Relaxed structures: F-43m NdPdBi(110) on P42/mnm SnO2(110)

2 cells of NdPdBi(110) on 3 of SnO2(110), with [001] along [1-10]; the film is strained by +0.0% and −1.1% in the plane and +0.6% along its normal. The learned potential PET-MAD placed the film on the substrate, for up to three pairs of terminations. DFT then relaxed up to 6 Å on each side of the interface, with the rest of the substrate held and the rest of the film rigid, and the same atoms of each slab alone.

The interface (20 Bi, 20 Nd, 72 O, 20 Pd and 36 Sn atoms), relaxed in r2SCAN+rVV10:
168
Lattice="0 6.7203 0 -9.6145 0 0 0 0 57.6" pbc="T T F"
O -6.411 0 7.165
O -3.206 0 7.165
O -0.001 0 7.165
O -8.012 2.111 8.339
O -4.807 2.111 8.339
O -1.602 2.111 8.339
O -8.013 4.6 8.336
O -4.808 4.6 8.336
O -1.603 4.6 8.336
Sn -8.012 6.716 8.331
Sn -4.808 6.716 8.331
Sn -1.603 6.716 8.331
Sn -6.411 3.356 8.601
Sn -3.206 3.356 8.601
Sn -0.001 3.356 8.601
O -9.613 6.716 9.778
O -6.408 6.716 9.778
O -3.203 6.716 9.778
O -6.41 3.359 10.594
O -3.205 3.359 10.594
O -0.001 3.359 10.594
Sn -6.41 6.718 11.825
Sn -3.205 6.718 11.825
Sn 0 6.718 11.825
O -8.012 1.313 11.871
O -4.807 1.313 11.871
O -1.602 1.313 11.871
Sn -8.012 3.358 11.914
Sn -4.808 3.358 11.914
Sn -1.603 3.358 11.914
O -8.012 5.403 11.873
O -4.807 5.403 11.873
O -1.603 5.403 11.873
O -6.41 3.36 13.171
O -3.205 3.36 13.171
O 0 3.36 13.171
O -6.41 0 13.919
O -3.205 0 13.919
O 0 0 13.919
Sn -8.012 0 15.225
Sn -4.807 0 15.225
Sn -1.602 0 15.225
O -8.012 2.054 15.225
O -4.807 2.054 15.225
O -1.602 2.054 15.225
Sn -6.41 3.36 15.225
Sn -3.205 3.36 15.225
Sn 0 3.36 15.225
O -8.012 4.666 15.225
O -4.807 4.666 15.225
O -1.602 4.666 15.225
O -6.41 0 16.531
O -3.205 0 16.531
O 0 0 16.531
O -6.41 3.36 17.279
O -3.205 3.36 17.279
O 0 3.36 17.279
Sn -6.41 0 18.585
Sn -3.205 0 18.585
Sn 0 0 18.585
O -8.012 1.306 18.585
O -4.807 1.306 18.585
O -1.602 1.306 18.585
Sn -8.012 3.36 18.585
Sn -4.807 3.36 18.585
Sn -1.602 3.36 18.585
O -8.012 5.414 18.585
O -4.807 5.414 18.585
O -1.602 5.414 18.585
O -6.41 3.36 19.891
O -3.205 3.36 19.891
O 0 3.36 19.891
O -6.41 0 20.639
O -3.205 0 20.639
O 0 0 20.639
O -8.011 2.049 21.949
O -1.601 2.046 21.927
Sn -6.41 3.354 21.906
Sn -3.199 3.352 21.924
Sn -0.004 3.353 21.926
O -1.602 4.664 21.946
O -4.807 2.049 21.95
O -8.013 4.658 21.953
O -4.805 4.658 21.954
Sn -8.015 6.714 21.953
Sn -4.803 6.714 21.954
Sn -1.602 6.716 21.958
O -6.41 6.708 23.261
O -3.198 6.719 23.288
O -0.005 6.719 23.289
O -6.411 3.338 23.956
O -3.184 3.324 23.967
O -0.016 3.324 23.97
Sn -7.994 3.324 25.213
Sn -4.821 3.326 25.202
O -4.809 5.364 25.244
O -7.966 1.288 25.313
O -4.852 1.29 25.308
Sn -1.602 3.336 25.299
O -8.008 5.364 25.251
Sn -6.408 6.667 25.318
O -1.603 1.291 25.373
O -1.602 5.384 25.388
Sn -9.607 6.709 25.362
Sn -3.211 6.709 25.362
O -9.575 3.305 26.563
O -3.245 3.308 26.563
O -6.402 3.34 26.735
Pd -6.427 5.762 27.989
Bi -9.017 6.64 28.383
Bi -3.835 6.634 28.381
Nd -8.5 3.366 28.496
Nd -4.378 3.352 28.467
Pd -1.619 4.899 28.748
Nd -6.424 6.547 30.758
Pd -8.821 1.526 30.89
Pd -4.03 1.528 30.884
Bi -1.62 3.16 30.863
Nd -1.618 6.559 30.929
Bi -6.423 3.162 31.02
Nd -8.828 3.193 33.299
Nd -4.021 3.193 33.299
Pd -6.425 4.875 33.299
Pd -1.617 4.875 33.299
Bi -8.828 6.556 33.299
Bi -4.021 6.556 33.299
Pd -8.828 1.515 35.716
Pd -4.021 1.515 35.716
Bi -6.425 3.196 35.716
Bi -1.617 3.196 35.716
Nd -6.425 6.553 35.716
Nd -1.617 6.553 35.716
Nd -8.828 3.193 38.133
Nd -4.021 3.193 38.133
Pd -6.425 4.875 38.133
Pd -1.617 4.875 38.133
Bi -8.828 6.556 38.133
Bi -4.021 6.556 38.133
Pd -8.828 1.515 40.551
Pd -4.021 1.515 40.551
Bi -6.425 3.196 40.551
Bi -1.617 3.196 40.551
Nd -6.425 6.553 40.551
Nd -1.617 6.553 40.551
Nd -8.828 3.193 42.968
Nd -4.021 3.193 42.968
Pd -6.425 4.875 42.968
Pd -1.617 4.875 42.968
Bi -8.828 6.556 42.968
Bi -4.021 6.556 42.968
Pd -8.828 1.515 45.385
Pd -4.021 1.515 45.385
Bi -6.425 3.196 45.385
Bi -1.617 3.196 45.385
Nd -6.425 6.553 45.385
Nd -1.617 6.553 45.385
Pd -6.426 4.886 47.844
Pd -1.618 4.886 47.844
Bi -8.83 6.523 47.819
Bi -4.022 6.523 47.819
Nd -8.829 3.183 47.875
Nd -4.021 3.183 47.875
Pd -8.823 1.528 50.074
Pd -4.016 1.528 50.074
Bi -6.423 3.216 50.35
Bi -1.616 3.216 50.35
Nd -6.423 6.56 50.27
Nd -1.616 6.56 50.27

The strained slab of F-43m NdPdBi(110) alone (20 Bi, 20 Nd and 20 Pd atoms), relaxed in r2SCAN+rVV10:
60
Lattice="0 6.7203 0 -9.6145 0 0 0 0 35.84" pbc="T T F"
Bi -8.826 6.504 6.921
Bi -4.019 6.504 6.921
Nd -8.826 3.126 7.122
Nd -4.019 3.126 7.122
Pd -6.422 4.797 7.244
Pd -1.615 4.797 7.244
Nd -6.423 6.453 9.442
Nd -1.615 6.453 9.442
Pd -8.826 1.463 9.455
Pd -4.019 1.463 9.455
Bi -6.422 3.072 9.473
Bi -1.615 3.072 9.473
Nd -8.826 3.104 11.877
Nd -4.019 3.104 11.877
Pd -6.423 4.786 11.877
Pd -1.615 4.786 11.877
Bi -8.826 6.467 11.877
Bi -4.019 6.467 11.877
Pd -8.826 1.426 14.295
Pd -4.019 1.426 14.295
Bi -6.423 3.107 14.295
Bi -1.615 3.107 14.295
Nd -6.423 6.464 14.295
Nd -1.615 6.464 14.295
Nd -8.826 3.104 16.712
Nd -4.019 3.104 16.712
Pd -6.423 4.786 16.712
Pd -1.615 4.786 16.712
Bi -8.826 6.467 16.712
Bi -4.019 6.467 16.712
Pd -8.826 1.426 19.129
Pd -4.019 1.426 19.129
Bi -6.423 3.107 19.129
Bi -1.615 3.107 19.129
Nd -6.423 6.464 19.129
Nd -1.615 6.464 19.129
Nd -8.826 3.104 21.547
Nd -4.019 3.104 21.547
Pd -6.423 4.786 21.547
Pd -1.615 4.786 21.547
Bi -8.826 6.467 21.547
Bi -4.019 6.467 21.547
Pd -8.826 1.426 23.964
Pd -4.019 1.426 23.964
Bi -6.423 3.107 23.964
Bi -1.615 3.107 23.964
Nd -6.423 6.464 23.964
Nd -1.615 6.464 23.964
Pd -6.423 4.797 26.423
Pd -1.616 4.797 26.423
Bi -8.828 6.434 26.398
Bi -4.021 6.434 26.398
Nd -8.827 3.093 26.454
Nd -4.019 3.093 26.454
Pd -8.822 1.439 28.653
Pd -4.014 1.439 28.653
Nd -6.421 6.471 28.849
Nd -1.614 6.471 28.849
Bi -6.421 3.127 28.929
Bi -1.614 3.127 28.929
